Relaxed structures from a DFT study of C on O's site next to C on O's site in Ga2O3 (C2/m); on the O site with 3 Ga at a mean 1.87 Å and the O site with 3 Ga at a mean 1.87 Å

They can include metastable forms, forms that only their symmetry keeps from distorting, and reference structures, such as a clean host or a free molecule. Many lattices were held, and may come from another functional. Learned potentials proposed many of the starting structures, and made any amorphous part.

A supercell with the defect (2 C, 68 Ga and 100 O atoms, charge -1, net moment 1 μB), relaxed in HSE06:
170
Lattice="-3.3507 -4.5598 -11.2842 -1.3888 -12.1593 5.641 -10.8679 6.0797 -5.6454" pbc="T T T"
Ga -13.541 1.521 -15.29
O -13.131 -4.606 -13.524
O -13.07 -1.525 -13.501
O -13.131 1.554 -13.518
Ga -10.194 -3.011 -12.901
Ga -10.189 -0.024 -12.901
O -9.185 -4.565 -12.669
Ga -13.417 -3.069 -12.363
Ga -13.414 0.018 -12.359
Ga -13.427 -6.099 -12.334
C -9.252 -1.52 -11.984
O -11.529 -6.121 -11.66
O -5.349 -4.619 -11.654
O -11.623 -3.218 -11.721
O -11.619 0.178 -11.721
O -13.58 -7.622 -10.928
O -7.435 -6.12 -10.912
O -13.614 -4.616 -10.927
O -7.339 -3.217 -10.852
O -13.538 -1.515 -10.928
C -9.706 -1.52 -10.59
Ga -11.694 -4.569 -10.266
Ga -11.668 -1.523 -10.254
Ga -11.688 1.524 -10.264
Ga -11.679 -10.645 -10.223
Ga -11.681 -7.606 -10.248
Ga -5.539 -6.09 -10.244
Ga -5.544 -3.058 -10.213
O -9.77 -7.604 -9.91
O -3.626 -6.098 -9.929
O -9.78 -4.569 -9.904
O -9.773 1.525 -9.904
Ga -8.769 -3.016 -9.673
Ga -8.764 -0.029 -9.672
Ga -8.779 -9.118 -9.613
Ga -8.786 -6.076 -9.627
O -11.997 -12.165 -9.059
O -12.025 -9.121 -9.082
O -5.878 -7.61 -9.08
O -12.033 -6.089 -9.09
O -5.827 -4.594 -9.055
O -12.048 -3.056 -9.089
O -5.888 -1.515 -9.072
O -12.045 0.012 -9.09
O -12.025 3.042 -9.088
O -8.322 -6.079 -7.85
O -8.35 -3.035 -7.873
O -8.341 -0.006 -7.874
O -8.298 -12.143 -7.843
O -8.314 -9.111 -7.843
Ga -5.474 -13.701 -7.302
Ga -5.424 -10.646 -7.309
Ga -11.561 -9.124 -7.306
Ga -5.435 -7.602 -7.306
Ga -11.568 -6.081 -7.32
Ga -5.417 -4.56 -7.283
Ga -11.573 -3.048 -7.327
Ga -5.446 -1.507 -7.301
Ga -11.574 0.006 -7.328
Ga -11.564 3.032 -7.317
O -10.572 -1.521 -7.102
O -4.473 -12.19 -7.024
O -10.567 -10.631 -7.028
O -4.444 -9.119 -7.02
O -10.577 -7.595 -7.022
O -4.448 -6.09 -6.988
O -10.583 -4.562 -7.014
O -4.464 -3.021 -6.999
O -10.575 1.515 -7.018
O -10.559 4.541 -7.034
Ga -8.678 -13.676 -6.677
Ga -8.653 -10.63 -6.666
Ga -8.665 -7.594 -6.684
Ga -8.668 -4.554 -6.709
Ga -2.551 -3.03 -6.684
Ga -8.664 -1.519 -6.71
Ga -8.662 1.512 -6.708
O -6.808 -13.685 -6.004
O -6.732 -10.583 -6.005
O -12.911 -9.079 -6.02
O -6.766 -7.577 -6.004
O -12.907 -6.07 -6.019
O -6.778 -4.549 -6.008
O -6.788 -1.513 -6.008
O -6.775 1.52 -5.996
O -8.817 -9.079 -5.272
O -8.826 -6.069 -5.281
O -2.741 -4.501 -5.273
O -8.837 -3.036 -5.292
O -2.709 -1.501 -5.274
O -8.832 0 -5.293
O -8.82 3.033 -5.281
O -8.723 -11.983 -5.212
Ga -6.93 -12.131 -4.568
Ga -6.919 -9.101 -4.599
Ga -13.066 -7.604 -4.61
Ga -6.934 -6.07 -4.597
Ga -6.952 -3.03 -4.598
Ga -6.945 0.007 -4.581
Ga -6.943 3.039 -4.579
O -5.031 -15.189 -4.298
O -5.035 -12.16 -4.266
O -5.006 -9.09 -4.262
O -11.153 -7.604 -4.275
O -5.021 -6.069 -4.259
O -11.158 -4.572 -4.278
O -5.049 -3.022 -4.255
O -11.159 -1.542 -4.329
O -5.032 0.004 -4.271
O -11.153 1.513 -4.289
Ga -4.043 -13.676 -3.981
Ga -4.055 -10.633 -3.977
Ga -10.166 -9.13 -3.986
Ga -4.004 -7.579 -3.985
Ga -10.165 -6.088 -3.985
Ga -4.051 -4.538 -3.972
Ga -10.173 -3.053 -3.989
Ga -4.043 -1.512 -3.972
Ga -10.187 -0.019 -4.013
Ga -10.161 3.027 -3.988
O -7.216 -10.593 -3.408
O -7.271 -7.583 -3.432
O -7.287 -4.552 -3.439
O -7.3 -1.515 -3.437
O -7.266 1.525 -3.416
O -3.601 -13.669 -2.206
O -3.607 -10.633 -2.2
O -9.696 -9.125 -2.21
O -3.584 -7.59 -2.199
O -9.709 -6.088 -2.21
O -3.592 -4.552 -2.198
O -9.725 -3.056 -2.216
O -3.583 -1.523 -2.201
O -3.562 1.508 -2.198
Ga -6.822 -7.587 -1.659
Ga -6.831 -4.552 -1.663
Ga -6.83 -1.51 -1.662
Ga -6.809 -10.62 -1.636
O -5.842 -12.152 -1.359
O -5.838 -6.068 -1.371
O -11.975 -4.571 -1.389
O -5.843 -3.036 -1.373
O -5.837 -9.097 -1.319
Ga -10.044 -7.61 -1.05
Ga -10.062 -4.57 -1.051
Ga -3.933 -12.155 -1.042
Ga -3.923 -9.112 -1.045
Ga -3.927 -6.072 -1.044
Ga -3.93 -3.036 -1.038
Ga -3.919 -0.004 -1.025
O -2.037 -9.122 -0.373
O -8.159 -7.603 -0.356
O -2.033 -6.084 -0.372
O -8.169 -4.571 -0.367
O -2.03 -3.06 -0.369
O -4.095 -10.635 0.37
O -4.091 -7.597 0.37
O -10.219 -6.091 0.36
O -4.089 -4.569 0.371
Ga -2.2 -10.647 1.041
Ga -2.205 -7.608 1.043
Ga -2.195 -4.564 1.039
O -6.412 -6.078 1.366
O -6.424 -9.119 1.454
Ga -5.422 -10.646 1.68
Ga -5.423 -7.592 1.679
O -2.535 -12.168 2.196
O -2.543 -9.13 2.197
O -2.521 -6.086 2.198
Ga -2.077 -12.182 3.969
